Relaxed crystal structures

Zr2Bi (I4/mmm), relaxed in r2SCAN:
{"group": "I4/mmm", "cell": {"a": 4.199, "c": 16.238}, "sites": [["Zr", "4c", 0, 0.5, 0], ["Zr", "4e", 0, 0, 0.1761], ["Bi", "4e", 0, 0, 0.3608]]}

ZrTiBi (I4/mmm), relaxed in r2SCAN:
{"group": "I4/mmm", "cell": {"a": 4.102, "c": 15.689}, "sites": [["Ti", "4c", 0, 0.5, 0], ["Zr", "4e", 0, 0, 0.1756], ["Bi", "4e", 0, 0, 0.367]]}

Hf2Bi (I4/mmm), relaxed in PBE:
{"group": "I4/mmm", "cell": {"a": 4.366, "c": 15.202}, "sites": [["Hf", "4c", 0, 0.5, 0], ["Hf", "4e", 0, 0, 0.153], ["Bi", "4e", 0, 0, 0.3515]]}

HfTiBi (I4/mmm), relaxed in r2SCAN:
{"group": "I4/mmm", "cell": {"a": 4.145, "c": 15.126}, "sites": [["Ti", "4c", 0, 0.5, 0], ["Hf", "4e", 0, 0, 0.1666], ["Bi", "4e", 0, 0, 0.3622]]}

ScZrBi (I4/mmm), relaxed in r2SCAN:
{"group": "I4/mmm", "cell": {"a": 4.158, "c": 16.489}, "sites": [["Sc", "4c", 0, 0.5, 0], ["Zr", "4e", 0, 0, 0.1821], ["Bi", "4e", 0, 0, 0.3651]]}

YZrBi (I4/mmm), relaxed in r2SCAN:
{"group": "I4/mmm", "cell": {"a": 4.334, "c": 16.99}, "sites": [["Zr", "4c", 0, 0.5, 0], ["Y", "4e", 0, 0, 0.1759], ["Bi", "4e", 0, 0, 0.3664]]}

ScVBi (I4/mmm), relaxed in PBE:
{"group": "I4/mmm", "cell": {"a": 4.114, "c": 14.885}, "sites": [["V", "4c", 0, 0.5, 0], ["Sc", "4e", 0, 0, 0.16], ["Bi", "4e", 0, 0, 0.3647]]}

Sc2Bi (I4/mmm), relaxed in r2SCAN:
{"group": "I4/mmm", "cell": {"a": 4.335, "c": 15.87}, "sites": [["Sc", "4c", 0, 0.5, 0], ["Sc", "4e", 0, 0, 0.1703], ["Bi", "4e", 0, 0, 0.3593]]}

LuTiBi (I4/mmm), relaxed in r2SCAN:
{"group": "I4/mmm", "cell": {"a": 4.324, "c": 15.546}, "sites": [["Ti", "4c", 0, 0.5, 0], ["Lu", "4e", 0, 0, 0.1634], ["Bi", "4e", 0, 0, 0.3643]]}
